Relaxed surfaces of ScMo2Ru2Ti2 (R-3m)

Miller indices refer to the conventional cell with roughly a = 4.4 Å, c = 19.4 Å. A slab's termination, or an adsorbate's site, needn't be the most stable one. Unless it was free, the lattice is the bulk crystal's, which may come from another functional.

A (0001) slab (4 Mo, 4 Ru, 2 Sc and 4 Ti atoms), relaxed in r2SCAN with the first 6 atoms held:
14
Lattice="4.3606 0 0 -2.1803 3.7764 0 0 0 27.1027" pbc="T T F"
Mo 0 2.518 11.132
Ti 2.18 1.259 12.225
Ru 0 0 13.051
Sc 0 2.518 14.052
Ru 2.18 1.259 15.053
Ti 0 0 15.879
Sc 0 0 7.4
Ru 0 2.518 8.528
Ti 2.18 1.259 9.236
Mo 0 0 10.345
Mo 0 2.518 16.957
Mo 2.18 1.259 17.772
Ti 0 0 18.748
Ru 0 2.518 19.45

A (10-17) slab (10 Mo, 10 Ru, 5 Sc and 10 Ti atoms), relaxed in r2SCAN:
35
Lattice="4.3606 0 0 -2.1803 11.0105 0 0 0 24.103" pbc="T T F"
Sc 0 7.991 7.307
Mo 0 1.803 7.56
Ti 0 4.847 7.56
Ru 2.18 9.638 7.647
Ti 2.18 0.054 7.682
Mo 2.18 3.173 7.686
Ru 2.18 6.293 7.686
Mo 2.18 4.76 9.75
Ti 2.18 7.91 9.679
Ru 2.18 1.589 9.771
Ti 0 3.096 9.843
Mo 0 6.243 9.826
Ru 0 9.381 9.816
Sc 2.18 11.004 9.827
Ru 0 4.637 12.003
Mo 0 7.796 11.956
Ti 0 10.908 12.039
Ru 0 1.407 12.1
Sc 2.18 3.022 12.052
Ti 2.18 6.146 12.065
Mo 2.18 9.259 12.147
Ti 0 2.948 14.26
Ru 2.18 4.455 14.332
Sc 0 6.051 14.276
Ru 2.18 7.674 14.287
Mo 2.18 10.812 14.277
Mo 2.18 1.285 14.353
Ti 0 9.145 14.424
Mo 2.18 2.871 16.417
Ti 2.18 5.99 16.421
Ru 0 10.762 16.417
Ti 0 1.197 16.543
Mo 0 4.241 16.543
Ru 0 7.417 16.456
Sc 2.18 9.064 16.796

A (10-14) slab (8 Mo, 8 Ru, 4 Sc and 8 Ti atoms), relaxed in r2SCAN:
28
Lattice="4.3606 0 0 0 8.303 0 0 0 26.3718" pbc="T T F"
Mo 0 5.001 7.775
Ti 2.18 6.736 7.974
Sc 2.18 1.527 8.425
Ru 0 8.069 8.42
Ru 0 2.999 9.171
Ti 2.18 4.386 9.569
Mo 0 5.991 9.966
Mo 2.18 7.443 10.455
Ti 0 0.765 10.732
Ru 2.18 2.144 11.252
Sc 0 3.712 11.734
Ru 2.18 5.266 12.077
Ti 0 6.723 12.588
Mo 2.18 0.037 12.902
Mo 0 1.396 13.47
Ti 2.18 3.013 13.784
Ru 0 4.469 14.295
Sc 2.18 6.024 14.637
Ru 0 7.592 15.12
Ti 2.18 0.668 15.639
Mo 0 2.293 15.917
Mo 2.18 3.745 16.405
Ti 0 5.35 16.803
Ru 2.18 6.736 17.201
Sc 0 8.209 17.947
Ru 2.18 1.667 17.952
Ti 0 3 18.397
Mo 2.18 4.734 18.597

A (11-20) slab (10 Mo, 10 Ru, 5 Sc and 10 Ti atoms), relaxed in r2SCAN:
35
Lattice="7.0658 0 0 -2.6911 7.0571 0 0 0 23.6212" pbc="T T F"
Sc 0 0 7.279
Mo 2.824 1.098 7.541
Ti 0.761 2.996 7.522
Ti 3.614 4.061 7.522
Mo 1.55 5.959 7.541
Ru 5.181 2.003 7.596
Ru -0.806 5.054 7.596
Ti 4.925 0.511 9.601
Ru 0.482 1.519 9.593
Mo 3.004 2.482 9.627
Mo 1.371 4.575 9.627
Ru 3.893 5.538 9.593
Ti -0.55 6.546 9.601
Sc -1.346 3.529 9.685
Sc 0 0 11.811
Mo 2.729 1.035 11.811
Ru 5.228 1.986 11.811
Ti 0.817 2.989 11.811
Ti 3.558 4.068 11.811
Ru -0.853 5.071 11.811
Mo 1.646 6.022 11.811
Sc -1.346 3.529 13.936
Ti 4.925 0.511 14.02
Ru 0.482 1.519 14.028
Mo 3.004 2.482 13.994
Mo 1.371 4.575 13.994
Ru 3.893 5.538 14.028
Ti -0.55 6.546 14.02
Ru 5.181 2.003 16.025
Ru -0.806 5.054 16.025
Mo 2.824 1.098 16.08
Ti 0.761 2.996 16.099
Ti 3.614 4.061 16.099
Mo 1.55 5.959 16.08
Sc 0 0 16.342

A (1 0 -1 10) slab (24 Mo, 24 Ru, 12 Sc and 24 Ti atoms), relaxed in r2SCAN:
84
Lattice="4.3606 0 0 0 28.4284 0 0 0 25.4241" pbc="T T F"
Sc 0 0.125 7.518
Ru 2.18 26.843 7.944
Ru 2.18 12.556 7.989
Ti 0 25.397 7.991
Ti 0 11.162 8.076
Mo 2.18 9.518 8.383
Mo 2.18 23.73 8.363
Mo 0 8.139 8.466
Mo 0 22.355 8.452
Ti 2.18 6.403 8.84
Ti 2.18 20.635 8.846
Sc 2.18 3.275 8.917
Ru 0 4.981 9.028
Sc 2.18 17.519 9.006
Ru 0 19.205 9.039
Ru 0 1.734 9.574
Ru 0 15.897 9.618
Ti 2.18 0.281 9.702
Ti 2.18 14.43 9.731
Mo 0 12.869 10.035
Mo 0 27.102 10.054
Mo 2.18 11.388 10.21
Mo 2.18 25.616 10.174
Ti 0 9.765 10.54
Ti 0 23.978 10.506
Ru 2.18 8.263 10.669
Ru 2.18 22.475 10.667
Sc 0 6.684 10.959
Sc 0 20.897 10.961
Ru 2.18 5.085 11.206
Ru 2.18 19.3 11.221
Ti 0 3.612 11.336
Ti 0 17.805 11.345
Mo 2.18 2.021 11.791
Mo 2.18 16.219 11.786
Mo 0 0.534 11.922
Mo 0 14.736 11.905
Ti 2.18 13.107 12.286
Ti 2.18 27.347 12.278
Ru 0 25.839 12.426
Ru 0 11.61 12.451
Sc 2.18 10.027 12.73
Sc 2.18 24.253 12.694
Ru 0 8.441 12.998
Ru 0 22.67 12.973
Ti 2.18 6.933 13.146
Ti 2.18 21.173 13.138
Mo 0 5.318 13.502
Mo 0 19.545 13.519
Mo 2.18 3.831 13.633
Mo 2.18 18.061 13.638
Ti 0 2.239 14.088
Ti 0 16.475 14.079
Ru 2.18 0.767 14.218
Ru 2.18 14.98 14.203
Sc 0 13.383 14.463
Sc 0 27.597 14.465
Ru 2.18 11.805 14.757
Ru 2.18 26.017 14.755
Ti 0 10.302 14.918
Ti 0 24.515 14.884
Mo 2.18 8.664 15.25
Mo 2.18 22.892 15.214
Mo 0 7.178 15.37
Mo 0 21.411 15.389
Ti 2.18 5.571 15.722
Ti 2.18 19.85 15.693
Ru 0 18.383 15.806
Ru 0 4.117 15.851
Ru 0 0.87 16.396
Ru 0 15.075 16.385
Sc 2.18 16.761 16.418
Sc 2.18 2.576 16.507
Ti 2.18 13.645 16.578
Ti 2.18 27.878 16.584
Mo 0 11.925 16.972
Mo 2.18 24.763 17.041
Mo 0 26.141 16.958
Mo 2.18 10.55 17.061
Ti 0 23.119 17.348
Ti 0 8.883 17.434
Ru 2.18 21.724 17.435
Ru 2.18 7.437 17.48
Sc 0 5.726 17.906
